Relaxed surfaces of Ta4Cu2O11 (Cc)

Miller indices refer to the conventional cell with roughly a = 6.4 Å, b = 10.5 Å, c = 12.6 Å, beta = 99.9°. A slab's termination, or an adsorbate's site, needn't be the most stable one. Unless it was free, the lattice is the bulk crystal's, which may come from another functional.

A (10-1) slab (16 Cu, 88 O and 32 Ta atoms), relaxed in r2SCAN+U with the first 54 atoms held:
136
Lattice="10.4888 0 0 0 13.1747 0 0 0 26.9826" pbc="T T F"
O 9.222 5.753 11.311
O 6.511 12.34 11.311
O 6.475 5.727 11.483
O 9.259 12.314 11.483
Ta 7.998 0.488 11.629
Ta 7.735 7.076 11.629
Cu 2.711 0.563 11.68
Ta 2.899 3.91 11.706
Ta 9.519 3.858 11.725
Cu 2.533 7.151 11.68
Ta 6.214 10.445 11.725
Ta 2.345 10.497 11.706
Ta 6.231 3.689 11.752
O 0.903 3.845 11.768
Ta 9.502 10.277 11.752
O 4.341 10.432 11.768
O 6.44 1.825 11.909
O 9.293 8.412 11.909
O 9.234 1.941 12.199
O 6.5 8.528 12.199
O 2.863 2.117 12.764
O 2.382 8.704 12.764
O 4.66 4.25 12.852
O 0.584 10.837 12.852
O 7.681 3.942 13.049
O 8.052 10.53 13.049
Cu 10.412 1.249 13.48
O 2.495 4.778 13.503
Cu 5.322 7.836 13.48
O 2.749 11.365 13.503
O 9.853 4.529 13.641
O 5.88 11.117 13.641
O 7.715 0.062 13.703
O 8.018 6.649 13.703
O 1.267 0.253 14.338
O 3.978 6.841 14.338
O 4.014 0.228 14.51
O 1.23 6.815 14.51
Ta 2.754 1.577 14.656
Cu 7.956 1.651 14.706
Ta 8.143 4.998 14.732
Ta 2.491 8.164 14.656
Cu 7.778 8.239 14.706
Ta 7.59 11.585 14.732
Ta 0.986 4.777 14.779
Ta 4.275 4.946 14.751
O 6.147 4.933 14.794
Ta 4.258 11.365 14.779
Ta 0.969 11.533 14.751
O 9.586 11.52 14.794
O 1.196 2.913 14.935
O 4.049 9.5 14.935
O 3.989 3.029 15.225
O 1.255 9.617 15.225
O 2.86 2.687 7.469
O 2.384 9.274 7.469
O 9.838 2.54 7.554
O 5.895 9.127 7.554
O 8.106 4.653 7.971
O 7.627 11.24 7.971
O 1.417 4.821 8.134
O 3.828 11.408 8.134
O 6.181 2.641 8.331
O 9.552 9.228 8.331
Ta 1.076 2.891 8.421
O 4.131 4.765 8.441
Ta 4.168 9.478 8.421
O 1.113 11.353 8.441
O 1.363 0.914 8.505
O 3.881 7.501 8.505
Ta 4.308 2.783 8.701
Ta 8.276 3.006 8.654
Cu 7.852 6.267 8.732
Ta 0.936 9.37 8.701
Ta 7.457 9.594 8.654
Cu 7.882 12.854 8.732
Ta 2.799 5.997 8.836
Ta 2.446 12.585 8.836
O 3.99 0.859 9.148
O 1.254 7.446 9.148
O 8.144 1.148 9.81
O 10.016 3.314 9.802
O 7.589 7.736 9.81
O 5.718 9.902 9.802
O 2.384 3.007 9.968
O 2.86 9.595 9.968
Cu 5.287 0.069 10.208
Cu 10.446 6.656 10.208
O 7.754 3.666 10.507
O 7.979 10.254 10.507
O 4.624 3.392 10.614
O 0.621 9.98 10.614
O 2.926 5.626 10.734
O 2.318 12.214 10.734
O 8.186 3.174 15.757
O 7.547 9.762 15.757
O 9.922 5.38 15.913
O 5.811 11.967 15.913
O 2.489 5.067 16.029
O 2.756 11.655 16.029
Cu 5.157 2.244 16.462
Cu 0.087 8.832 16.462
O 7.672 5.813 16.562
O 8.061 12.401 16.562
O 2.499 1.022 16.734
O 4.747 5.504 16.71
O 2.745 7.609 16.734
O 0.497 12.091 16.71
O 6.508 1.411 17.438
O 9.225 7.998 17.438
Ta 8.042 2.809 17.598
Ta 7.691 9.396 17.598
Cu 2.698 2.562 17.74
Cu 2.547 9.149 17.74
Ta 3.079 5.909 17.764
Ta 9.495 6.082 17.765
Ta 2.165 12.496 17.764
Ta 6.239 12.67 17.765
O 9.147 1.307 17.92
O 6.586 7.894 17.92
Ta 6.335 5.926 18.08
Ta 9.399 12.513 18.08
O 9.418 4.001 18.192
O 0.83 6.209 18.21
O 6.315 10.588 18.192
O 4.414 12.797 18.21
O 6.662 3.992 18.304
O 9.071 10.58 18.304
Cu 0.796 3.873 18.543
Cu 4.448 10.46 18.543
O 2.677 4.224 18.57
O 2.568 10.811 18.57
O 4.584 6.276 18.944
O 0.66 12.864 18.944
O 8.058 6.123 19.046
O 7.675 12.71 19.046

A (010) slab (8 Cu, 44 O and 16 Ta atoms), relaxed in r2SCAN+U with the first 20 atoms held:
68
Lattice="6.4321 0 0 -1.9748 12.3978 0 0 0 27.1947" pbc="T T F"
O 1.53 7.356 12.342
O 1.985 11.243 12.331
O 5.422 1.146 12.401
O -0.091 4.962 12.367
Ta 5.905 2.954 12.611
Ta 1.733 9.32 12.628
O 2.757 3.095 12.694
O -0.29 9.308 13.013
O 3.763 9.304 12.962
Cu 2.502 6.271 13.52
Cu 3.489 0.073 13.675
O 0.697 3.109 14.181
O 4.751 3.105 14.233
O 1.769 9.294 14.5
Ta 2.721 3.121 14.567
Ta 4.918 9.153 14.584
O 4.435 7.345 14.793
O -1.078 11.161 14.828
O 2.518 1.158 14.852
O 2.972 5.044 14.864
O 1.893 9.177 7.508
O 0.312 3.581 7.989
Cu 1.076 5.438 8.289
O 3.695 3.273 9.055
Ta 1.869 9.056 9.223
Ta 5.651 3.184 9.354
O 1.232 7.197 9.427
O 5.535 1.224 9.539
O 2.166 11.063 9.607
O -0.626 5.147 9.8
O 3.555 8.867 10.178
Ta 4.718 0.007 10.726
Ta 2.714 3.186 10.713
O 0.444 9.461 10.699
O 3.062 1.122 10.761
O 2.219 5.066 10.769
O 0.718 2.838 10.874
Cu 1.546 0.034 10.981
Ta 0.374 6.164 11.03
O 4.543 11.245 11.032
Cu 3.731 6.219 11.088
O 4.611 3.426 11.294
O -1.138 7.367 11.307
Ta -1.407 9.381 11.316
O -0.15 1.169 15.887
Ta -0.42 3.182 15.879
O 3.624 9.625 15.901
Cu 4.718 0.021 16.107
O 5.531 5.046 16.163
Cu 0.558 6.233 16.214
Ta -0.614 12.363 16.165
O -0.27 9.037 16.32
O 2.075 7.321 16.433
O 1.231 11.265 16.426
O 1.431 3.262 16.496
Ta 3.73 6.206 16.469
Ta 1.727 9.385 16.482
O 4.542 2.668 17.017
O -1.613 11.345 17.395
O 3.153 4.864 17.587
O 4.548 7.423 17.656
O 2.219 0.998 17.768
Ta 4.663 9.383 17.841
Ta 2.856 2.857 17.972
O 2.707 9.471 18.14
Cu 0.088 11.637 18.906
O -0.675 9.78 19.205
O 2.88 2.979 19.687

A (10-1) slab (16 Cu, 88 O and 32 Ta atoms), relaxed in r2SCAN+U with the first 54 atoms held:
136
Lattice="10.4888 0 0 0 13.1747 0 0 0 27.0057" pbc="T T F"
O 1.267 0.253 11.334
O 3.978 6.841 11.334
O 4.014 0.228 11.506
O 1.23 6.815 11.506
Ta 2.754 1.577 11.652
Cu 7.956 1.651 11.703
Ta 4.275 4.946 11.748
Ta 8.143 4.998 11.729
Ta 2.491 8.164 11.652
Cu 7.778 8.239 11.703
Ta 0.969 11.533 11.748
Ta 7.59 11.585 11.729
Ta 0.986 4.777 11.775
O 6.147 4.933 11.791
Ta 4.258 11.365 11.775
O 9.586 11.52 11.791
O 1.196 2.913 11.932
O 4.049 9.5 11.932
O 3.989 3.029 12.222
O 1.255 9.617 12.222
O 8.107 3.205 12.787
O 7.626 9.792 12.787
O 9.905 5.338 12.875
O 5.829 11.925 12.875
O 2.437 5.03 13.072
O 2.808 11.618 13.072
Cu 5.167 2.337 13.503
O 7.74 5.866 13.526
Cu 0.077 8.924 13.503
O 7.994 12.453 13.526
O 2.47 1.15 13.726
O 4.609 5.617 13.664
O 2.774 7.737 13.726
O 0.636 12.205 13.664
O 6.511 1.341 14.361
O 9.222 7.929 14.361
O 9.259 1.316 14.533
O 6.475 7.903 14.533
Cu 2.711 2.74 14.729
Ta 7.998 2.665 14.679
Cu 2.533 9.327 14.729
Ta 7.735 9.252 14.679
Ta 6.231 5.866 14.802
O 0.903 6.021 14.817
Ta 9.519 6.034 14.775
Ta 2.899 6.086 14.755
Ta 9.502 12.453 14.802
O 4.341 12.609 14.817
Ta 6.214 12.621 14.775
Ta 2.345 12.673 14.755
O 6.44 4.001 14.958
O 9.293 10.588 14.958
O 9.234 4.117 15.248
O 6.5 10.705 15.248
O 8.12 3.774 7.475
O 0.656 10.234 7.55
O 7.623 10.356 7.454
O 4.605 3.61 7.569
O 2.568 12.263 7.919
O 2.861 5.725 7.965
Cu 4.465 12.613 7.999
O 6.688 5.917 8.124
O 9.057 12.493 8.103
O 0.933 3.712 8.328
O 4.371 10.254 8.348
Ta 6.338 3.987 8.432
O 9.422 5.852 8.422
Ta 9.373 10.566 8.403
O 6.323 12.482 8.368
O 6.625 1.996 8.495
O 9.133 8.59 8.481
Ta 9.568 3.876 8.712
Ta 3.051 4.089 8.678
Cu 2.61 7.343 8.717
Ta 6.221 10.378 8.748
Ta 2.142 10.606 8.721
Ta 7.73 0.528 8.849
Cu 2.554 0.735 8.752
Ta 8.083 7.057 8.837
O 9.238 1.925 9.138
O 6.513 8.503 9.163
O 2.855 2.219 9.803
O 4.784 4.411 9.802
O 2.347 8.84 9.763
O 0.464 11.006 9.786
O 8.111 10.686 9.94
O 7.622 4.096 9.963
Cu 0.027 1.184 10.269
Cu 5.227 7.723 10.255
O 2.515 4.752 10.511
O 2.72 11.338 10.507
O 9.868 4.476 10.611
O 5.872 11.081 10.606
O 7.571 0.129 10.721
O 8.18 6.721 10.726
O 2.946 4.266 15.741
O 2.317 10.858 15.746
O 4.686 6.472 15.907
O 0.568 13.048 15.912
O 7.711 6.153 16.028
O 8.009 12.741 16.032
O 2.445 6.906 16.538
Cu 5.363 9.88 16.512
O 2.807 0.317 16.557
Cu 10.351 3.376 16.577
O 5.761 0.012 16.711
O 7.72 2.102 16.716
O 9.97 6.617 16.693
O 7.972 8.727 16.656
O 1.254 2.48 17.452
O 3.992 9.059 17.471
Ta 2.814 3.917 17.601
Ta 2.487 10.453 17.592
Cu 7.813 10.23 17.712
Ta 7.439 0.406 17.79
Ta 1.003 0.58 17.782
Cu 7.903 3.622 17.756
Ta 8.246 6.932 17.829
Ta 4.283 7.082 17.809
O 3.912 2.388 17.896
O 1.336 8.986 17.865
Ta 4.173 0.437 18.086
O 4.12 5.126 18.137
Ta 1.047 7.021 18.063
O 9.647 0.698 18.204
O 1.379 5.074 18.247
O 6.132 7.241 18.206
O 1.105 11.667 18.181
O 3.849 11.68 18.285
O 8.09 5.266 18.499
Cu 9.725 11.508 18.524
O 7.835 11.883 18.555
O 9.825 7.387 18.941
O 2.447 0.622 19.05
O 5.924 0.763 18.954
O 2.785 7.206 19.028

A (10-2) slab (20 Cu, 110 O and 40 Ta atoms), relaxed in r2SCAN+U with the first 58 atoms held:
170
Lattice="10.4888 0 0 0 16.5011 0 0 0 27.6718" pbc="T T F"
O 2.47 3.457 12.283
O 8.018 11.708 12.283
O 5.829 0.913 12.371
O 6.44 6.561 12.384
O 4.66 9.163 12.371
O 4.049 14.812 12.384
Ta 7.998 5.216 12.614
Cu 2.711 5.304 12.633
O 9.234 6.776 12.611
Ta 2.491 13.466 12.614
Cu 7.778 13.554 12.633
O 1.255 15.027 12.611
O 2.808 0.699 12.668
O 7.681 8.95 12.668
O 7.994 1.643 12.783
O 6.511 3.868 12.803
O 2.495 9.893 12.783
O 3.978 12.119 12.803
O 0.636 1.462 13.003
O 9.259 3.907 12.973
O 9.853 9.713 13.003
O 1.23 12.158 12.973
O 2.863 7.147 13.073
O 7.626 15.397 13.073
Ta 2.345 2.298 13.846
Ta 8.143 10.549 13.846
O 4.341 2.261 13.928
Ta 6.214 2.257 13.883
Ta 4.275 10.508 13.883
O 6.147 10.512 13.928
Ta 9.502 2.111 13.971
Ta 0.986 10.361 13.971
Cu 10.412 6.602 14.056
Cu 0.077 14.852 14.056
O 7.715 5.579 14.699
O 2.774 13.83 14.699
O 9.293 0.433 14.8
O 0.584 3.035 14.788
O 1.196 8.684 14.8
O 9.905 11.286 14.788
O 6.5 0.648 15.027
Ta 2.754 7.338 15.03
Cu 7.956 7.426 15.05
O 3.989 8.898 15.027
Ta 7.735 15.589 15.03
Cu 2.533 15.677 15.05
O 8.052 2.821 15.084
O 2.437 11.072 15.084
O 2.749 3.765 15.2
O 1.267 5.99 15.22
O 7.74 12.016 15.2
O 9.222 14.241 15.22
O 5.88 3.585 15.419
O 4.014 6.03 15.389
O 4.609 11.835 15.419
O 6.475 14.28 15.389
O 2.382 1.019 15.489
O 8.107 9.269 15.489
O 8.063 7.655 7.639
O 2.425 15.905 7.639
Cu 2.651 1.207 7.732
Cu 7.838 9.457 7.732
O 2.667 6.014 7.999
O 7.822 14.265 7.999
O 9.772 5.488 8.178
O 0.716 13.738 8.178
O 2.741 2.956 8.28
O 7.748 11.206 8.28
O 5.995 6.083 8.735
O 4.494 14.333 8.735
Ta 8.24 6.453 8.958
Ta 2.249 14.703 8.958
Ta 0.974 5.955 9.066
Ta 9.515 14.206 9.066
Ta 4.184 6.186 9.222
Ta 6.305 14.437 9.222
O 10.054 7.179 9.842
O 0.435 15.429 9.842
Cu 9.759 1.899 9.921
Cu 0.73 10.15 9.921
O 1.149 4.462 10.028
O 9.339 12.713 10.028
O 7.852 1.496 10.058
Ta 2.646 2.953 10.09
O 2.637 9.746 10.058
Ta 7.843 11.203 10.09
Cu 7.815 3.326 10.248
O 3.998 4.601 10.177
O 2.36 6.894 10.231
Cu 2.674 11.577 10.248
O 6.491 12.852 10.177
O 8.129 15.145 10.231
O 1.139 1.716 10.336
O 9.35 9.966 10.336
O 4.624 7.66 10.437
O 7.791 7.734 10.408
O 5.864 15.91 10.437
O 2.698 15.985 10.408
O 3.983 1.733 10.526
O 6.506 9.983 10.526
O 8.03 5.117 10.623
O 2.459 13.368 10.623
Ta 7.607 0.195 11.432
Ta 2.881 8.446 11.432
Ta 0.944 0.105 11.512
Ta 9.545 8.355 11.512
Ta 4.242 0.005 11.585
Ta 6.247 8.256 11.585
O 9.585 0.054 11.669
Cu 5.119 4.386 11.667
O 0.904 8.304 11.669
Cu 5.369 12.637 11.667
Ta 4.304 4.28 16.362
O 9.584 4.296 16.37
Ta 0.937 4.393 16.373
Ta 7.621 4.351 16.403
O 0.905 12.546 16.37
Ta 6.184 12.531 16.362
Ta 2.868 12.602 16.403
Ta 9.552 12.643 16.373
Cu 5.334 0.346 16.469
Cu 5.155 8.597 16.469
O 2.514 7.792 17.075
O 7.975 16.042 17.075
O 5.781 5.308 17.176
O 4.707 13.558 17.176
Ta 2.624 1.247 17.331
Ta 7.864 9.498 17.331
O 3.993 2.672 17.363
O 6.496 10.922 17.363
O 1.33 2.785 17.486
O 2.779 5.029 17.515
O 9.159 11.035 17.486
O 7.71 13.28 17.515
O 8.088 5.895 17.707
O 2.401 14.145 17.707
O 7.444 3.17 17.817
O 0.502 5.793 17.771
O 6.447 8.224 17.762
O 3.045 11.421 17.817
O 9.987 14.044 17.771
O 4.042 16.475 17.762
Cu 8.12 1.197 18.04
Cu 2.369 9.448 18.04
O 1.297 0.172 18.16
O 9.191 8.423 18.16
Ta 2.362 6.634 18.541
Ta 8.127 14.885 18.541
Cu 10.384 2.286 18.603
Cu 0.105 10.537 18.603
Ta 6.281 6.371 18.836
Ta 4.208 14.621 18.836
Ta 9.531 6.601 19.002
Ta 0.957 14.851 19.002
O 4.223 6.708 19.104
O 6.266 14.958 19.104
O 8.902 1.971 19.632
O 1.587 10.221 19.632
O 6.401 4.766 19.727
O 0.88 7.136 19.679
O 4.087 13.017 19.727
O 9.609 15.387 19.679
O 7.739 7.094 19.826
O 2.75 15.344 19.826
O 9.381 5.01 20.023
O 1.108 13.26 20.023
Ta 8.021 3.625 20.08
Ta 2.468 11.876 20.08
O 7.67 3.292 21.726
O 2.819 11.543 21.726

A (20-1) slab (16 Cu, 88 O and 32 Ta atoms), relaxed in r2SCAN+U with the first 58 atoms held:
136
Lattice="10.4888 0 0 -5.2444 12.4597 0 0 0 28.6574" pbc="T T F"
O 4.049 7.43 11.587
O 1.255 7.472 11.896
Ta 4.258 9.277 11.888
O -0.903 9.424 11.941
Ta 0.969 9.446 11.902
Ta -2.899 9.502 11.896
O 1.267 11.385 11.961
O 4.014 11.318 12.122
O 4.609 3.242 12.324
O 7.74 3.517 12.25
O -2.863 7.505 12.487
Ta 7.998 0.132 12.591
Cu 2.711 0.192 12.658
O 2.774 5.284 12.898
Cu 0.077 6.489 12.971
O 5.829 9.553 13.09
O 6.44 1.36 13.187
O 2.808 9.207 13.207
O 9.234 1.403 13.496
Ta 6.231 3.207 13.488
Ta -0.969 3.377 13.502
O 0.903 3.354 13.541
Ta 2.899 3.432 13.496
O -1.267 5.315 13.561
O 6.475 5.249 13.722
O 0.636 9.632 13.924
O -2.495 9.907 13.85
O 2.863 1.435 14.087
Ta 7.735 6.522 14.191
Cu 2.533 6.582 14.258
O 2.47 11.674 14.498
Cu -0.077 0.42 14.571
O 4.66 3.484 14.69
O 7.681 3.137 14.807
O -1.196 7.75 14.787
O 6.5 7.793 15.096
Ta -0.986 9.597 15.088
O 4.341 9.744 15.141
Ta 2.345 9.822 15.096
Ta 6.214 9.767 15.102
O -3.978 11.706 15.161
O -1.23 11.639 15.322
O -0.636 3.563 15.524
O 2.495 3.837 15.45
O 2.382 7.825 15.687
Ta 2.754 0.452 15.791
Cu 7.956 0.513 15.858
O 8.018 5.604 16.098
Cu 5.322 6.81 16.171
O 0.584 9.874 16.29
O 1.196 1.68 16.387
O -2.437 9.527 16.407
O 3.989 1.723 16.696
Ta 0.986 3.527 16.688
Ta 4.275 3.697 16.702
O 6.147 3.674 16.741
Ta 8.143 3.752 16.696
O 3.978 5.636 16.761
O -2.696 9.212 7.489
O 0.809 9.256 7.489
O 4.417 9.054 8.304
O 2.636 11.119 8.31
Ta -0.954 9.3 8.425
Cu 4.503 11.36 8.432
O -0.881 7.506 8.614
O -1.388 11.363 8.631
Ta 6.314 9 8.724
Ta 2.257 9.29 8.727
O -4.154 11.161 8.75
O 6.544 7.174 8.889
O 2.76 3.159 9.102
O -0.763 3.018 9.162
Cu -2.104 6.338 9.187
O 2.439 7.359 9.309
Cu 7.832 0.006 9.537
Ta -2.773 12.12 9.625
O 1.302 1.183 9.652
Cu 5.627 5.873 9.85
O 7.662 4.848 9.929
O 0.572 9.542 9.888
O 6.055 2.838 9.954
O -2.412 9.284 9.974
Ta 1.01 3.059 10.092
O 3.906 1.019 10.336
Ta 4.195 2.975 10.343
Ta 8.194 3.163 10.339
O 1.27 4.979 10.334
O 4.038 5.011 10.404
O 5.845 9.311 10.708
O 2.782 9.598 10.668
Ta 2.594 6.274 10.816
O 8.052 1.166 10.953
Cu 5.227 0.019 11.153
O -3.008 11.415 11.418
O -0.536 3.208 11.52
O 2.368 2.835 11.607
O 1.141 5.557 16.872
Cu -2.614 7.243 17.049
O 5.793 9.927 17.137
O 2.801 10.296 17.094
O 8.126 1.729 17.295
Ta 2.442 6.771 17.374
O -2.779 11.928 17.697
Cu 5.078 0.652 17.803
O 2.42 3.537 18.007
O -0.605 3.749 17.995
O 1.076 8.057 18.078
O 3.969 8.107 18.158
Ta -3.014 10.112 18.276
Ta 0.952 10.053 18.253
Ta 4.21 9.948 18.478
O 7.664 4.48 18.627
O 1.151 12.014 18.579
O -0.913 10.07 18.677
O 4.659 3.813 18.77
O -2.859 8.135 18.818
Ta 7.903 0.884 18.958
O 3.804 11.867 18.99
Cu 2.615 0.694 19.063
Cu 0.101 6.952 19.196
O 2.607 5.9 19.274
Ta 7.631 6.333 19.423
O 5.979 10.183 19.475
O 2.412 9.705 19.573
O 6.488 1.985 19.822
O 9.175 1.974 19.916
Ta -0.987 3.844 19.937
Ta 2.857 3.869 19.921
Cu 2.617 7.722 20.03
O -1.123 5.948 20.13
O 2.741 2.089 20.194
Ta 6.01 3.822 20.215
O 6.029 5.873 20.184
O 0.819 3.977 20.431
O 7.834 4.011 21.028
O 4.414 3.941 21.216
